Relaxed structures from a DFT study of one Li atom on free-standing pristine monolayer h-BN, at 4% biaxial tension

They can include metastable forms and reference structures, such as a clean host or a free molecule. Learned potentials proposed many of the starting structures, and made any amorphous part.

A slab (B36LiN36, net moment 1 μB), relaxed in r2SCAN+rVV10:
73
Lattice="15.5963 0 0 -7.7981 13.5068 0 0 0 14" pbc="T T F"
N 1.3 0.771 5.761
N 3.899 0.772 5.762
N 6.497 0.772 5.764
N 9.096 0.772 5.764
N 11.694 0.772 5.763
N 14.294 0.771 5.761
B -0.001 1.524 5.764
B 2.603 1.525 5.763
B 5.199 1.523 5.765
B 7.797 1.522 5.765
B 10.394 1.523 5.765
B 12.991 1.525 5.763
N -0.001 3.021 5.763
N 2.599 3.022 5.763
N 5.198 3.022 5.764
N 7.797 3.022 5.764
N 10.395 3.022 5.764
N 12.994 3.022 5.763
B -1.302 3.773 5.765
B 1.299 3.773 5.765
B 3.899 3.773 5.765
B 6.498 3.772 5.765
B 9.096 3.772 5.765
B 11.694 3.773 5.765
N -1.301 5.273 5.764
N 1.298 5.273 5.764
N 3.898 5.273 5.764
N 6.497 5.273 5.764
N 9.096 5.273 5.764
N 11.695 5.273 5.764
B -2.601 6.024 5.765
B -0.001 6.024 5.765
B 2.598 6.024 5.765
B 5.198 6.022 5.765
B 7.797 6.021 5.765
B 10.396 6.022 5.765
N -2.601 7.525 5.764
N -0.001 7.524 5.765
N 2.598 7.524 5.764
N 5.198 7.523 5.763
N 7.797 7.523 5.762
N 10.396 7.523 5.763
B -3.901 8.274 5.765
B -1.301 8.275 5.766
B 1.298 8.275 5.766
B 3.898 8.274 5.765
B 6.497 8.269 5.763
B 9.097 8.269 5.763
N -3.901 9.776 5.763
N -1.301 9.776 5.764
N 1.299 9.776 5.764
N 3.899 9.776 5.763
N 6.497 9.774 5.761
N 9.096 9.774 5.761
B -5.198 10.524 5.764
B -2.6 10.527 5.765
B -0.001 10.526 5.765
B 2.597 10.527 5.765
B 5.195 10.524 5.764
B 7.797 10.51 5.771
N -5.199 12.028 5.761
N -2.6 12.028 5.763
N -0.001 12.027 5.764
N 2.597 12.028 5.763
N 5.196 12.028 5.761
N 7.797 12.027 5.827
B -6.486 12.785 5.771
B -3.895 12.78 5.763
B -1.3 12.778 5.765
B 1.297 12.778 5.765
B 3.893 12.78 5.763
B 6.484 12.785 5.771
Li 7.797 12.026 8.239

A slab (B36LiN36, net moment 1 μB), relaxed in r2SCAN+rVV10:
73
Lattice="15.5963 0 0 -7.7981 13.5068 0 0 0 14" pbc="T T F"
N 1.298 0.728 5.764
N 3.897 0.73 5.767
N 6.497 0.73 5.769
N 9.097 0.73 5.768
N 11.697 0.73 5.767
N 14.296 0.728 5.764
B -0.001 1.465 5.775
B 2.601 1.479 5.768
B 5.198 1.481 5.769
B 7.797 1.481 5.769
B 10.395 1.481 5.769
B 12.993 1.479 5.767
N -0.001 2.981 5.831
N 2.599 2.982 5.764
N 5.198 2.982 5.767
N 7.797 2.982 5.768
N 10.396 2.982 5.767
N 12.994 2.982 5.764
B -1.315 3.739 5.775
B 1.312 3.739 5.775
B 3.903 3.734 5.767
B 6.498 3.732 5.769
B 9.095 3.732 5.769
B 11.691 3.734 5.767
N -1.303 5.233 5.764
N 1.3 5.233 5.764
N 3.899 5.233 5.766
N 6.498 5.233 5.768
N 9.096 5.233 5.768
N 11.694 5.233 5.766
B -2.606 5.986 5.767
B -0.001 5.986 5.767
B 2.603 5.986 5.767
B 5.2 5.984 5.769
B 7.797 5.983 5.769
B 10.394 5.984 5.769
N -2.602 7.483 5.767
N -0.001 7.482 5.766
N 2.599 7.484 5.767
N 5.198 7.483 5.768
N 7.797 7.483 5.768
N 10.396 7.483 5.768
B -3.902 8.234 5.769
B -1.302 8.234 5.769
B 1.299 8.234 5.769
B 3.899 8.234 5.769
B 6.498 8.233 5.769
B 9.096 8.233 5.769
N -3.901 9.734 5.768
N -1.301 9.734 5.768
N 1.299 9.734 5.768
N 3.898 9.734 5.768
N 6.497 9.734 5.768
N 9.096 9.734 5.768
B -5.2 10.483 5.769
B -2.601 10.485 5.769
B -0.001 10.485 5.769
B 2.598 10.485 5.769
B 5.198 10.483 5.769
B 7.797 10.482 5.769
N -5.2 11.985 5.767
N -2.601 11.986 5.768
N -0.001 11.986 5.769
N 2.599 11.986 5.768
N 5.198 11.985 5.767
N 7.797 11.984 5.766
B -6.499 12.73 5.767
B -3.901 12.735 5.769
B -1.301 12.736 5.77
B 1.298 12.736 5.769
B 3.898 12.735 5.769
B 6.497 12.73 5.767
Li -0.001 2.98 8.236

A slab (B36LiN36, net moment 1 μB), relaxed in r2SCAN+rVV10:
73
Lattice="15.5963 0 0 -7.7981 13.5068 0 0 0 14" pbc="T T F"
N 1.289 0.756 5.817
N 3.89 0.757 5.755
N 6.489 0.756 5.76
N 9.088 0.756 5.761
N 11.686 0.756 5.757
N 14.285 0.757 5.751
B -0.023 1.514 5.762
B 2.602 1.513 5.764
B 5.194 1.508 5.759
B 7.789 1.507 5.763
B 10.386 1.507 5.761
B 12.982 1.508 5.756
N -0.012 3.007 5.751
N 2.591 3.007 5.753
N 5.19 3.007 5.759
N 7.788 3.007 5.763
N 10.387 3.007 5.762
N 12.985 3.007 5.756
B -1.314 3.76 5.756
B 1.29 3.76 5.755
B 3.894 3.76 5.758
B 6.49 3.758 5.763
B 9.088 3.758 5.765
B 11.685 3.758 5.762
N -1.311 5.258 5.758
N 1.29 5.257 5.755
N 3.89 5.258 5.758
N 6.489 5.258 5.763
N 9.087 5.258 5.766
N 11.686 5.258 5.763
B -2.611 6.009 5.762
B -0.011 6.009 5.759
B 2.59 6.009 5.758
B 5.19 6.009 5.762
B 7.789 6.008 5.765
B 10.387 6.008 5.766
N -2.61 7.509 5.763
N -0.01 7.508 5.76
N 2.589 7.509 5.759
N 5.189 7.509 5.761
N 7.788 7.508 5.764
N 10.387 7.508 5.765
B -3.909 8.258 5.765
B -1.31 8.259 5.762
B 1.289 8.259 5.76
B 3.889 8.259 5.76
B 6.488 8.258 5.762
B 9.088 8.257 5.765
N -3.91 9.759 5.762
N -1.31 9.76 5.762
N 1.289 9.76 5.76
N 3.889 9.76 5.758
N 6.489 9.759 5.758
N 9.088 9.759 5.76
B -5.209 10.505 5.761
B -2.61 10.509 5.762
B -0.01 10.51 5.762
B 2.589 10.511 5.76
B 5.189 10.51 5.759
B 7.788 10.505 5.759
N -5.209 12.01 5.756
N -2.61 12.012 5.759
N -0.011 12.012 5.761
N 2.59 12.012 5.759
N 5.189 12.012 5.755
N 7.788 12.01 5.754
B -6.509 12.746 5.764
B -3.907 12.76 5.759
B -1.309 12.762 5.761
B 1.289 12.762 5.761
B 3.888 12.762 5.758
B 6.486 12.76 5.756
Li 1.285 0.758 8.248
